Relaxed structures from a DFT study of the intrinsic stacking fault on (111) in a random zinc-blende ZnSe0.75S0.25 alloy

They can include metastable forms and reference structures, such as a clean host or a free molecule. Learned potentials proposed many of the starting structures, and made any amorphous part.

The alloy (18 S, 54 Se and 72 Zn atoms), relaxed in r2SCAN:
144
Lattice="11.8717 -6.8541 0 0 13.7083 0 -1.9786 1.1424 19.4075" pbc="T T T"
Zn 5.921 -1.255 0.393
Zn 9.896 -1.181 0.409
Zn 7.926 2.284 0.405
Zn 6.028 5.768 0.371
Zn 9.879 5.814 0.384
Zn 7.829 9.096 0.368
Zn 0.013 9.161 0.394
Zn 4.031 9.196 0.41
Zn 1.88 12.617 0.402
Zn -0.021 2.189 0.473
Zn 3.973 2.274 0.515
Zn 2.008 5.713 0.493
S 0.035 2.265 2.839
Se 7.904 2.279 2.847
S 1.994 5.666 2.841
Se 5.911 5.704 2.825
Se 9.905 5.763 2.841
Se 0.011 9.129 2.839
Se 7.9 9.141 2.826
Se 5.911 -1.156 2.854
Se 9.945 -1.181 2.852
Se 1.95 -1.076 2.865
S 3.929 2.282 2.861
Se 3.958 9.144 2.86
Zn 9.973 -3.507 3.603
Zn 7.934 -0.032 3.642
Zn 1.977 3.415 3.559
Zn 5.855 3.387 3.609
Zn 0.1 6.81 3.627
Zn 3.881 6.817 3.629
Zn -0.014 0.09 3.748
Zn 3.954 0.076 3.69
Zn 9.896 3.451 3.652
Zn 7.889 6.855 3.679
Zn 1.969 10.32 3.664
Zn 5.936 10.276 3.758
S 3.943 -0.019 6.047
Se 1.985 3.384 6.017
Se 9.896 -3.479 6.056
S 5.923 -3.416 6.095
S 0.012 0.015 6.106
Se 7.882 -0.028 6.082
Se 5.908 3.396 6.055
Se 9.909 3.469 6.092
Se 0.037 6.866 6.076
Se 3.944 6.875 6.084
Se 7.922 6.89 6.115
Se 1.983 10.327 6.11
Zn 7.87 -2.351 6.848
Zn 4.023 -2.242 6.829
Zn 1.996 1.062 6.821
Zn 5.84 1.089 6.863
Zn 9.887 1.144 6.86
Zn 0.005 4.555 6.852
Zn 3.946 4.566 6.896
Zn 7.877 4.573 6.883
Zn 5.92 8.077 6.887
Zn 0.01 11.522 6.937
Zn 9.975 -5.753 6.953
Zn 1.991 8.037 6.991
Se 7.924 -2.332 9.296
Se 1.965 1.117 9.277
Se 5.909 1.122 9.312
Se 9.94 1.169 9.3
Se 0.02 4.568 9.288
Se 3.959 4.581 9.343
Se 7.928 4.595 9.323
S 1.99 8.045 9.339
Se 5.918 8.004 9.342
S 9.911 7.969 9.304
S -0.006 11.449 9.292
Se 3.934 11.399 9.288
Zn 5.927 -1.185 10.131
Zn 9.901 -1.139 10.09
Zn -0.055 2.245 10.066
Zn 7.92 2.281 10.093
Zn 9.961 5.743 10.073
Zn 1.975 5.813 10.082
Zn 7.982 9.067 10.114
Zn 0.077 9.216 10.059
Zn 1.915 12.524 10.09
Zn 3.928 2.277 10.187
Zn 5.949 5.721 10.213
Zn 3.908 9.124 10.198
Se 9.896 -1.151 12.534
Se 0.012 2.28 12.51
S 3.961 2.303 12.533
Se 7.875 2.301 12.53
Se 2.034 5.737 12.522
Se 9.858 5.728 12.526
Se 0.056 9.165 12.518
Se 1.985 12.549 12.54
Se 5.904 -1.17 12.568
S 5.93 5.727 12.566
S 3.962 9.136 12.562
Se 7.876 9.105 12.57
Zn 7.9 -0.002 13.341
Zn 3.945 0.088 13.317
Zn 2.04 3.41 13.288
Zn 9.902 3.422 13.319
Zn 5.856 3.485 13.284
Zn 0.021 6.858 13.329
Zn 4.038 6.908 13.306
Zn 9.886 -3.453 13.362
Zn 7.844 6.811 13.427
Zn 2.07 10.249 13.416
Zn 5.859 10.235 13.417
Zn -0.012 13.699 13.356
Se 1.976 3.431 15.741
Se 5.938 3.456 15.733
Se 9.863 -3.461 15.801
Se 3.944 -0.039 15.768
Se 7.903 -0.028 15.776
Se 9.91 3.444 15.76
Se 0.024 6.866 15.771
Se 4.003 6.907 15.759
S 7.893 6.883 15.791
S 5.901 10.244 15.785
S 2.032 10.283 15.769
Se -0.028 13.7 15.793
Zn 7.919 4.661 16.542
Zn 0.098 11.377 16.54
Zn 7.821 -2.346 16.556
Zn 1.972 1.146 16.598
Zn 9.891 1.139 16.582
Zn 5.922 1.152 16.567
Zn -0.011 4.565 16.615
Zn 3.95 4.597 16.574
Zn 9.819 7.945 16.645
Zn 6.003 8.035 16.617
Zn 2.001 8.076 16.558
Zn 3.971 11.342 16.6
Se 7.889 -2.351 19.012
Se 1.965 1.132 19.042
Se 5.919 1.114 19.012
Se 9.91 1.133 19.026
Se 3.953 4.587 19.02
Se 7.916 4.63 18.992
Se 2.006 8.027 19.011
S 5.959 8.025 18.98
S 9.853 7.999 19.01
S 3.968 11.392 18.968
Se 0.034 11.45 18.993
Se -0.013 4.542 19.073

The alloy (18 S, 54 Se and 72 Zn atoms), relaxed in r2SCAN:
144
Lattice="11.8717 -6.8541 0 0 13.7083 0 0 -2.2847 19.4076" pbc="T T T"
Zn 11.857 -4.664 0.368
Zn 9.89 -1.178 0.403
Zn 7.917 2.287 0.412
Zn 2.01 5.719 0.403
Zn 6.035 5.776 0.384
Zn 9.87 5.805 0.381
Zn 7.832 9.092 0.382
Zn 0.012 9.166 0.414
Zn 4.028 9.204 0.427
Zn 5.926 -1.256 0.469
Zn 1.888 -1.118 0.473
Zn 3.973 2.285 0.501
Se 7.875 -4.569 2.844
S 5.898 -1.169 2.83
Se 9.88 -1.154 2.845
S 1.997 -1.139 2.839
Se 0.046 2.245 2.823
S 3.968 2.238 2.846
Se 2 5.698 2.844
Se 5.945 5.714 2.844
Se 9.89 5.737 2.835
Se 7.876 2.263 2.855
Se 0.017 9.178 2.864
Se 3.956 9.208 2.881
Zn 3.958 -0.018 3.547
Zn 9.911 -3.465 3.63
Zn 0.079 -0.06 3.633
Zn 7.819 -0.064 3.603
Zn 2.069 3.376 3.622
Zn 5.85 3.393 3.636
Zn 5.939 -3.346 3.724
Zn 9.868 3.434 3.66
Zn 0.005 6.864 3.659
Zn 3.963 6.889 3.664
Zn 7.912 6.86 3.749
Zn 1.973 10.381 3.728
Se 3.968 -0.047 6.009
Se 9.862 -3.46 6.073
S 5.926 -3.444 6.069
Se 0.004 -0.048 6.075
Se 7.884 -0.038 6.051
Se 2.012 3.436 6.072
Se 5.919 3.45 6.089
Se 9.9 3.466 6.104
Se 0.015 6.89 6.098
Se 3.964 6.898 6.11
S 7.901 6.868 6.089
S 1.994 10.298 6.095
Zn 3.973 -2.364 6.825
Zn 6.002 8.036 6.834
Zn 9.844 -5.777 6.853
Zn 7.828 -2.338 6.871
Zn 11.863 -2.29 6.862
Zn 1.993 1.127 6.855
Zn 5.926 1.137 6.894
Zn 9.853 1.148 6.873
Zn 7.9 4.651 6.883
Zn 1.989 8.097 6.93
Zn 0.084 11.377 6.948
Zn 3.964 4.609 6.991
Se 9.899 -5.757 9.3
Se 3.943 -2.308 9.279
Se 7.891 -2.304 9.318
Se 1.999 1.141 9.291
Se 5.937 1.155 9.341
Se 9.906 1.172 9.316
Se 0.046 4.596 9.302
S 3.966 4.617 9.339
Se 7.894 4.578 9.339
S 1.972 8.025 9.288
Se 5.912 7.972 9.292
S 0.017 11.397 9.3
Zn 7.904 -4.611 10.137
Zn 1.921 -1.182 10.067
Zn 9.901 -1.14 10.093
Zn 0.007 2.287 10.093
Zn 3.955 2.386 10.085
Zn 9.959 5.64 10.112
Zn 2.055 5.792 10.056
Zn 3.892 9.098 10.09
Zn 0.068 9.172 10.07
Zn 5.908 -1.149 10.186
Zn 7.928 2.295 10.21
Zn 5.884 5.696 10.198
Se 1.99 -1.149 12.51
S 5.945 -1.129 12.532
Se 9.857 -1.124 12.53
Se 0.003 2.274 12.536
Se 4.013 2.304 12.524
Se 11.839 2.303 12.525
Se 2.037 5.741 12.516
Se 3.966 9.121 12.54
Se 7.881 -4.598 12.572
S 7.911 2.297 12.564
S 5.938 5.706 12.561
Se 9.85 5.676 12.569
Zn 9.878 -3.427 13.337
Zn 5.923 -3.34 13.325
Zn 4.023 -0.025 13.287
Zn 7.837 0.056 13.286
Zn 2.001 3.434 13.324
Zn 6.018 3.478 13.302
Zn 0.013 6.852 13.316
Zn 11.861 -6.885 13.363
Zn 9.824 3.383 13.428
Zn 4.051 6.825 13.42
Zn 7.833 6.806 13.417
Zn 1.97 10.272 13.358
Se 3.966 -0.011 15.739
Se 7.916 0.027 15.736
Se 11.836 -6.896 15.8
Se 5.918 -3.466 15.778
Se 9.873 -3.449 15.772
Se 2.003 3.451 15.765
Se 5.984 3.48 15.753
S 9.872 3.455 15.793
S 7.871 6.818 15.784
Se 0.018 6.879 15.757
S 4.013 6.865 15.773
Se 1.958 10.272 15.796
Zn 9.792 -5.769 16.54
Zn 9.896 1.232 16.545
Zn 2.076 7.953 16.547
Zn 3.951 -2.289 16.63
Zn 7.891 -2.275 16.579
Zn 11.862 -2.279 16.571
Zn 1.975 1.137 16.572
Zn 5.929 1.173 16.573
Zn 7.981 4.61 16.616
Zn 3.989 4.656 16.55
Zn 5.95 7.921 16.621
Zn 11.804 4.503 16.65
Se 9.853 -5.77 18.992
Se 7.881 -2.313 19.026
Se 1.981 1.115 19.018
Se 5.932 1.172 19.019
Se 9.891 1.193 18.995
S 11.846 4.539 19.015
Se 0 4.574 19.013
Se 4.005 4.616 19.001
S 7.941 4.601 18.98
Se 2.01 8.019 19.003
S 5.95 7.975 18.995
Se 3.942 -2.309 19.082

The alloy (18 S, 54 Se and 72 Zn atoms), relaxed in r2SCAN:
144
Lattice="11.8717 -6.8541 0 0 13.7083 0 1.9786 1.1424 19.4083" pbc="T T T"
Zn 11.84 -4.658 0.374
Zn 5.923 -1.239 0.404
Zn 9.881 -1.18 0.429
Zn 11.882 2.298 0.395
Zn 2.015 5.708 0.411
Zn 9.87 5.802 0.374
Zn 7.837 9.1 0.377
Zn 4.034 9.195 0.387
Zn 1.886 12.612 0.38
Zn 3.972 2.271 0.524
Zn 7.922 2.276 0.505
Zn 6.032 5.765 0.452
Se 11.872 -4.572 2.831
Se 11.856 2.287 2.84
S 5.96 5.676 2.813
Se 9.845 5.712 2.826
Se 3.976 9.137 2.831
Se 7.888 9.127 2.838
Se 1.976 12.61 2.84
Se 5.925 -1.104 2.867
Se 9.874 -1.142 2.879
S 4.004 2.281 2.874
S 7.884 2.28 2.855
Se 2.039 5.685 2.854
Zn 11.902 -0.019 3.649
Zn 2.062 3.359 3.617
Zn 5.95 3.434 3.562
Zn 9.806 3.391 3.603
Zn 4.071 6.817 3.616
Zn 7.825 6.819 3.649
Zn 1.98 10.302 3.649
Zn 9.883 -3.444 3.722
Zn 3.949 0.078 3.721
Zn 7.909 0.078 3.699
Zn 11.837 6.851 3.679
Zn 5.928 10.307 3.694
Se 5.948 3.391 6.02
S 9.876 -3.42 6.071
S 3.971 0.012 6.09
S 7.899 -0.016 6.053
Se 11.843 -0.025 6.087
Se 1.982 3.379 6.065
Se 9.866 3.398 6.051
Se 4 6.869 6.068
Se 7.9 6.876 6.096
Se 11.878 6.888 6.115
Se 1.998 10.32 6.09
Se 5.943 10.324 6.129
Zn 11.819 -2.352 6.842
Zn 7.986 -2.242 6.828
Zn 5.949 1.065 6.817
Zn 2.064 1.098 6.945
Zn 9.799 1.093 6.863
Zn 3.965 4.56 6.853
Zn 7.909 4.565 6.904
Zn 11.838 4.571 6.881
Zn 1.978 7.997 6.862
Zn 9.88 8.081 6.886
Zn 3.966 11.526 6.937
Zn 5.947 8.033 7.003
Se 7.892 -2.311 9.287
Se 11.876 -2.333 9.292
S 1.997 1.115 9.299
Se 5.92 1.118 9.273
Se 9.865 1.122 9.312
Se 3.975 4.57 9.289
Se 7.915 4.581 9.349
Se 11.886 4.596 9.321
Se 2.025 8.024 9.301
S 5.945 8.044 9.348
Se 9.874 8.005 9.342
S 3.95 11.451 9.293
Zn 11.94 -4.642 10.112
Zn 5.873 -1.184 10.087
Zn 9.884 -1.186 10.132
Zn 3.901 2.246 10.065
Zn 11.876 2.283 10.092
Zn 1.982 5.715 10.088
Zn 5.93 5.812 10.087
Zn 4.032 9.218 10.062
Zn 2.046 12.599 10.073
Zn 7.884 2.275 10.185
Zn 9.908 5.721 10.212
Zn 7.865 9.123 10.2
Se 5.947 -1.16 12.538
Se 3.973 2.282 12.51
S 7.922 2.299 12.531
Se 11.832 2.305 12.529
Se 1.981 5.705 12.533
Se 5.991 5.737 12.526
Se 4.013 9.17 12.521
Se 1.944 12.585 12.527
Se 11.833 -4.607 12.569
Se 9.863 -1.174 12.568
S 9.89 5.725 12.565
S 7.919 9.131 12.564
Zn 11.856 0.002 13.335
Zn 7.907 0.087 13.321
Zn 6.005 3.41 13.288
Zn 9.812 3.485 13.287
Zn 3.978 6.862 13.329
Zn 7.998 6.903 13.308
Zn 1.986 10.279 13.32
Zn 9.816 -3.479 13.417
Zn 3.949 -0.009 13.351
Zn 1.971 3.4 13.358
Zn 11.8 6.809 13.433
Zn 6.031 10.25 13.418
Se 5.95 3.432 15.74
Se 9.889 3.458 15.739
S 9.852 -3.471 15.784
Se 3.932 -0.011 15.787
Se 7.905 -0.037 15.772
Se 11.85 -0.021 15.77
Se 1.943 3.391 15.794
Se 3.981 6.874 15.771
Se 7.966 6.897 15.761
S 11.841 6.875 15.798
Se 1.988 10.301 15.761
S 5.993 10.283 15.77
Zn 11.767 -2.339 16.536
Zn 4.053 11.373 16.532
Zn 7.931 -2.362 16.606
Zn 1.901 1.082 16.63
Zn 5.93 1.147 16.594
Zn 9.877 1.161 16.583
Zn 3.953 4.56 16.584
Zn 7.914 4.598 16.61
Zn 11.866 4.652 16.559
Zn 1.968 7.995 16.577
Zn 9.953 8.032 16.632
Zn 5.973 8.073 16.553
S 13.803 -5.728 18.991
S 7.933 -2.304 18.976
Se 11.828 -2.332 18.988
Se 5.924 1.134 19.036
Se 9.875 1.134 19.032
Se 3.959 4.529 19.032
Se 11.855 4.609 19.012
Se 1.979 7.982 19.02
Se 5.994 8.021 19.004
S 9.904 8.023 18.998
Se 3.986 11.44 18.984
Se 7.924 4.59 19.066

The alloy (18 S, 54 Se and 72 Zn atoms), relaxed in r2SCAN:
144
Lattice="11.8717 -6.8541 0 0 13.7083 0 0 -2.2847 19.4077" pbc="T T T"
Zn 4.054 -2.364 0.391
Zn 7.83 -2.34 0.368
Zn 11.829 -2.301 0.385
Zn 9.875 1.176 0.396
Zn 7.917 4.689 0.377
Zn 9.894 7.907 0.366
Zn 1.996 8.006 0.422
Zn 6.039 8.028 0.369
Zn 0.041 11.489 0.371
Zn 1.896 1.082 0.458
Zn 5.915 1.168 0.493
Zn 3.946 4.577 0.48
Se 9.916 -5.742 2.823
Se 7.868 -2.275 2.822
S 2 1.154 2.817
S 5.886 1.182 2.839
Se 9.856 1.159 2.839
S 3.95 4.535 2.831
Se 0.019 4.551 2.832
Se 7.881 4.582 2.832
Se 5.951 7.977 2.837
Se 0.049 11.436 2.828
Se 3.974 -2.282 2.852
Se 1.996 7.986 2.866
Zn 9.875 -3.428 3.623
Zn 0.099 0.039 3.632
Zn 3.951 0.068 3.576
Zn 7.803 0.055 3.604
Zn 2.045 3.384 3.588
Zn 5.862 3.408 3.603
Zn 9.901 3.467 3.646
Zn 3.966 6.746 3.631
Zn 5.929 -3.45 3.742
Zn 11.853 -0.001 3.656
Zn 7.931 6.85 3.739
Zn 2 10.273 3.753
Se 3.964 -0.033 6.037
S 5.917 -3.47 6.086
Se 9.848 -3.448 6.07
Se 0.01 -0.026 6.077
Se 7.881 -0.018 6.054
Se 2.008 3.439 6.052
Se 5.929 3.451 6.069
Se 9.914 3.473 6.096
Se 0.008 6.888 6.1
Se 3.967 6.869 6.087
S 7.907 6.867 6.085
S 2 10.273 6.113
Zn 3.972 -2.365 6.826
Zn 5.998 8.01 6.84
Zn 9.843 -5.766 6.854
Zn 7.813 -2.33 6.862
Zn 11.859 -2.292 6.858
Zn 1.991 1.144 6.875
Zn 5.925 1.15 6.908
Zn 9.854 1.158 6.879
Zn 7.908 4.651 6.875
Zn 1.996 8.07 6.933
Zn 0.094 11.386 6.938
Zn 3.968 4.592 6.987
Se 9.897 -5.754 9.3
Se 3.943 -2.309 9.283
Se 7.885 -2.3 9.311
Se 1.996 1.146 9.307
Se 9.908 1.173 9.32
Se 0.044 4.593 9.298
S 3.967 4.609 9.334
Se 7.898 4.575 9.332
S 1.977 8.014 9.288
Se 5.908 7.962 9.294
S 0.022 11.399 9.293
Se 5.938 1.159 9.353
Zn 7.899 -4.609 10.129
Zn 1.922 -1.182 10.071
Zn 9.898 -1.142 10.088
Zn 0.001 2.29 10.101
Zn 3.955 2.385 10.096
Zn 9.962 5.64 10.104
Zn 2.056 5.782 10.056
Zn 3.892 9.095 10.091
Zn 0.074 9.173 10.063
Zn 5.906 -1.148 10.191
Zn 7.932 2.297 10.215
Zn 5.886 5.687 10.195
Se 1.991 -1.146 12.516
S 5.943 -1.125 12.537
Se 9.853 -1.122 12.527
Se -0.001 2.279 12.544
Se 4.013 2.308 12.534
Se 11.842 2.305 12.519
Se 2.036 5.737 12.514
Se 3.965 9.12 12.543
Se 7.881 -4.595 12.566
S 7.913 2.302 12.568
S 5.94 5.702 12.557
Se 9.855 5.678 12.561
Zn 9.873 -3.422 13.343
Zn 5.923 -3.339 13.324
Zn 4.022 -0.021 13.296
Zn 7.836 0.06 13.287
Zn 1.999 3.434 13.334
Zn 6.02 3.478 13.31
Zn 0.01 6.853 13.309
Zn 11.861 -6.882 13.364
Zn 9.829 3.387 13.423
Zn 4.052 6.818 13.413
Zn 7.837 6.806 13.405
Zn 1.97 10.272 13.361
Se 3.962 -0.005 15.749
Se 7.913 0.037 15.738
Se 0.015 6.877 15.75
Se 11.835 -6.892 15.802
Se 5.921 -3.469 15.776
Se 9.865 -3.444 15.779
Se 1.998 3.445 15.776
Se 5.986 3.477 15.762
S 9.879 3.46 15.788
S 4.017 6.843 15.766
S 7.877 6.813 15.771
Se 1.958 10.266 15.799
Zn 9.788 -5.766 16.534
Zn 9.9 1.239 16.536
Zn 2.083 7.936 16.524
Zn 3.953 -2.289 16.614
Zn 7.884 -2.26 16.577
Zn 11.857 -2.278 16.569
Zn 1.967 1.135 16.586
Zn 5.926 1.175 16.584
Zn 11.808 4.511 16.646
Zn 3.985 4.638 16.562
Zn 7.988 4.609 16.608
Zn 5.953 7.908 16.593
Se 9.844 -5.764 18.98
Se 7.877 -2.287 19.02
Se 11.867 -2.276 19.006
Se 1.971 1.111 19.032
Se 5.94 1.173 19.029
Se 9.898 1.205 18.98
Se 4.005 4.586 19.013
S 7.942 4.603 18.966
S 11.853 4.563 19.008
S 5.949 7.949 18.958
Se 2.018 7.999 18.97
Se 3.943 -2.306 19.057

The alloy (18 S, 54 Se and 72 Zn atoms), relaxed in r2SCAN:
144
Lattice="11.8717 -6.8541 0 0 13.7083 0 1.9786 1.1424 19.4081" pbc="T T T"
Zn 6.036 8.029 0.332
Zn 7.842 -2.336 0.392
Zn 11.824 -2.308 0.396
Zn 9.864 1.167 0.402
Zn 11.904 4.641 0.359
Zn 7.914 4.684 0.354
Zn 9.9 7.918 0.369
Zn 1.995 7.997 0.406
Zn 4.058 11.363 0.371
Zn 1.905 1.075 0.471
Zn 5.914 1.153 0.536
Zn 3.947 4.573 0.485
Se 11.884 -2.321 2.844
S 2.021 1.136 2.835
Se 9.842 1.146 2.847
S 3.951 4.529 2.836
Se 7.877 4.579 2.804
Se 11.899 4.603 2.811
Se 1.993 7.97 2.848
Se 5.944 7.982 2.79
Se 9.925 7.991 2.829
Se 3.983 11.462 2.828
Se 7.896 -2.269 2.853
S 5.888 1.152 2.892
Zn 11.847 -0.012 3.644
Zn 2.043 3.367 3.584
Zn 5.873 3.399 3.591
Zn 9.89 3.461 3.622
Zn 3.982 6.753 3.613
Zn 11.971 6.91 3.646
Zn 2.006 10.285 3.643
Zn 9.883 -3.429 3.715
Zn 7.813 0.044 3.7
Zn 3.948 0.062 3.688
Zn 7.924 6.859 3.669
Zn 5.923 10.259 3.68
Se 1.984 3.384 6.045
Se 5.941 3.385 6.047
S 9.876 -3.413 6.07
S 3.97 0.004 6.071
S 7.879 -0.028 6.057
Se 11.826 -0.022 6.086
Se 9.881 3.412 6.067
Se 3.984 6.856 6.069
Se 7.918 6.885 6.113
Se 11.904 6.902 6.093
Se 1.997 10.316 6.09
Se 5.936 10.308 6.121
Zn 11.821 -2.351 6.837
Zn 7.977 -2.254 6.83
Zn 5.937 1.056 6.828
Zn 2.079 1.106 6.942
Zn 9.782 1.095 6.855
Zn 3.957 4.555 6.87
Zn 7.911 4.57 6.906
Zn 11.852 4.589 6.886
Zn 1.967 7.994 6.864
Zn 9.903 8.089 6.886
Zn 3.964 11.52 6.932
Zn 5.94 8.022 6.996
Se 7.891 -2.314 9.288
Se 11.878 -2.33 9.287
S 2.004 1.119 9.294
Se 5.917 1.114 9.283
Se 9.86 1.126 9.306
Se 3.971 4.57 9.303
Se 11.891 4.604 9.324
Se 2.021 8.025 9.303
S 5.943 8.038 9.342
Se 9.885 8.006 9.339
S 3.952 11.45 9.288
Se 7.916 4.583 9.353
Zn 11.948 -4.638 10.109
Zn 5.873 -1.188 10.092
Zn 9.883 -1.183 10.125
Zn 3.902 2.246 10.076
Zn 11.871 2.287 10.087
Zn 1.977 5.718 10.097
Zn 5.93 5.811 10.092
Zn 4.032 9.217 10.057
Zn 2.053 12.604 10.072
Zn 7.882 2.276 10.189
Zn 9.909 5.724 10.214
Zn 7.867 9.117 10.192
Se 5.944 -1.164 12.543
Se 3.969 2.279 12.519
S 7.918 2.3 12.536
Se 11.828 2.305 12.526
Se 1.973 5.706 12.541
Se 5.988 5.735 12.532
Se 4.013 9.165 12.515
Se 1.95 12.585 12.524
Se 11.836 -4.603 12.564
Se 9.86 -1.17 12.562
S 9.891 5.727 12.567
S 7.919 9.127 12.556
Zn 11.848 0.005 13.343
Zn 7.902 0.086 13.32
Zn 5.999 3.408 13.295
Zn 9.811 3.486 13.288
Zn 3.973 6.859 13.332
Zn 7.997 6.903 13.31
Zn 1.987 10.277 13.31
Zn 9.815 -3.476 13.403
Zn 3.95 -0.011 13.364
Zn 1.969 3.401 13.366
Zn 11.807 6.812 13.424
Zn 6.031 10.243 13.415
Se 5.937 3.429 15.748
Se 9.89 3.464 15.74
S 9.856 -3.467 15.768
Se 3.94 -0.013 15.802
Se 7.899 -0.039 15.772
Se 11.839 -0.013 15.779
Se 1.941 3.393 15.804
Se 3.972 6.871 15.774
Se 7.968 6.9 15.763
S 11.862 6.885 15.788
Se 1.997 10.303 15.75
S 5.999 10.272 15.768
Zn 11.764 -2.335 16.531
Zn 11.88 4.663 16.532
Zn 4.064 11.364 16.527
Zn 7.936 -2.368 16.593
Zn 1.918 1.089 16.646
Zn 5.934 1.146 16.608
Zn 9.858 1.168 16.584
Zn 3.943 4.564 16.596
Zn 7.903 4.597 16.593
Zn 1.961 8.002 16.572
Zn 9.971 8.036 16.603
Zn 5.963 8.061 16.551
S 7.937 -2.32 18.957
Se 11.819 -2.334 18.978
S 1.963 1.144 19.008
Se 9.846 1.137 19.029
Se 3.946 4.533 19.043
Se 7.913 4.582 19.039
Se 11.876 4.622 18.975
Se 1.965 7.998 19.009
Se 5.981 8.004 18.999
S 9.93 8.03 18.959
Se 3.997 11.426 18.973
Se 5.926 1.133 19.05

The alloy (18 S, 54 Se and 72 Zn atoms), relaxed in r2SCAN:
144
Lattice="11.8717 -6.8541 0 0 13.7083 0 -1.9786 1.1424 19.4077" pbc="T T T"
Zn 7.833 -2.341 0.373
Zn 11.831 -2.303 0.384
Zn 9.874 1.174 0.398
Zn 7.917 4.684 0.36
Zn 9.909 7.906 0.365
Zn 1.996 7.998 0.398
Zn 6.036 8.033 0.354
Zn 4.06 11.355 0.388
Zn 0.034 11.501 0.375
Zn 1.894 1.071 0.495
Zn 5.907 1.159 0.507
Zn 3.945 4.576 0.48
Se 9.946 -5.742 2.823
Se 3.989 -2.264 2.848
Se 7.878 -2.279 2.828
Se 9.857 1.157 2.843
Se 0.021 4.55 2.829
S 3.946 4.536 2.83
Se 7.879 4.575 2.81
Se 1.995 7.974 2.837
Se 5.942 7.988 2.819
Se 0.031 11.468 2.833
S 1.993 1.13 2.864
S 5.872 1.164 2.856
Zn 9.885 -3.436 3.628
Zn 7.804 0.051 3.612
Zn 2.041 3.376 3.584
Zn 5.863 3.402 3.578
Zn 9.896 3.468 3.641
Zn 3.967 6.753 3.624
Zn 0.088 0.042 3.744
Zn 3.947 0.061 3.659
Zn -0.012 6.852 3.654
Zn 7.936 6.86 3.668
Zn 1.996 10.274 3.656
Zn 5.932 10.261 3.745
S 3.939 -0.025 6.03
Se 1.999 3.38 6.043
Se 5.915 3.4 6.036
Se 9.883 -3.463 6.077
S 0.035 0.005 6.106
Se 7.857 -0.016 6.062
Se 9.911 3.473 6.088
Se 0.013 6.873 6.099
Se 3.963 6.864 6.083
Se 7.938 6.894 6.109
Se 1.986 10.313 6.105
S 5.92 10.286 6.088
Zn 4.021 -2.247 6.823
Zn 2.009 1.057 6.836
Zn 9.991 -5.752 6.941
Zn 7.852 -2.336 6.852
Zn 5.825 1.097 6.859
Zn 9.86 1.152 6.867
Zn 0.007 4.556 6.856
Zn 3.963 4.562 6.911
Zn 7.881 4.578 6.88
Zn 5.933 8.074 6.889
Zn 0.016 11.514 6.939
Zn 1.996 8.024 6.98
Se 7.916 -2.322 9.298
Se 1.968 1.114 9.288
Se 5.901 1.128 9.308
Se 9.928 1.171 9.304
Se 0.018 4.568 9.295
Se 7.928 4.599 9.32
S 1.991 8.039 9.331
Se 5.922 8.005 9.342
S 9.917 7.971 9.295
S -0.005 11.445 9.293
Se 3.931 11.398 9.283
Se 3.963 4.582 9.355
Zn 5.919 -1.179 10.131
Zn 9.897 -1.138 10.094
Zn -0.054 2.245 10.07
Zn 7.911 2.286 10.094
Zn 9.963 5.746 10.067
Zn 1.975 5.812 10.087
Zn 7.988 9.071 10.105
Zn 0.076 9.209 10.052
Zn 1.915 12.519 10.094
Zn 3.927 2.278 10.197
Zn 5.954 5.724 10.218
Zn 3.907 9.122 10.191
Se 9.893 -1.15 12.539
Se 0.014 2.279 12.515
S 3.964 2.301 12.542
Se 7.873 2.304 12.531
Se 2.035 5.734 12.527
Se 9.863 5.73 12.521
Se 0.058 9.161 12.512
Se 1.988 12.544 12.544
Se 5.901 -1.168 12.567
S 5.936 5.727 12.57
S 3.962 9.131 12.555
Se 7.879 9.106 12.562
Zn 7.895 0.002 13.342
Zn 3.944 0.088 13.327
Zn 2.043 3.407 13.295
Zn 9.905 3.423 13.308
Zn 5.857 3.487 13.293
Zn 0.021 6.857 13.333
Zn 4.041 6.905 13.307
Zn 9.885 -3.454 13.363
Zn 7.851 6.814 13.425
Zn 2.072 10.243 13.414
Zn 5.859 10.232 13.404
Zn -0.008 13.697 13.359
Se 1.981 3.425 15.748
Se 9.91 3.45 15.749
Se 5.934 3.466 15.743
Se 9.855 -3.462 15.801
Se 3.939 -0.038 15.778
Se 7.881 -0.016 15.778
Se 0.017 6.867 15.775
Se 4.01 6.904 15.76
S 7.902 6.888 15.789
S 5.897 10.242 15.769
S 2.036 10.272 15.767
Se -0.02 13.694 15.797
Zn 7.807 -2.338 16.534
Zn 7.924 4.666 16.534
Zn 0.104 11.366 16.531
Zn 1.97 1.143 16.615
Zn 9.875 1.147 16.563
Zn 5.903 1.168 16.583
Zn -0.013 4.559 16.597
Zn 3.946 4.601 16.587
Zn 9.833 7.942 16.642
Zn 6.011 8.038 16.608
Zn 2.006 8.062 16.552
Zn 3.973 11.338 16.59
Se 7.865 -2.338 18.98
Se 5.895 1.139 19.027
Se 9.883 1.147 18.998
Se -0.007 4.525 19.044
Se 3.958 4.591 19.031
Se 7.924 4.629 18.977
Se 2.029 8.008 19.001
S 5.969 8.032 18.967
S 9.882 7.994 19.004
Se 0.038 11.431 18.978
S 3.972 11.382 18.953
Se 1.957 1.127 19.059
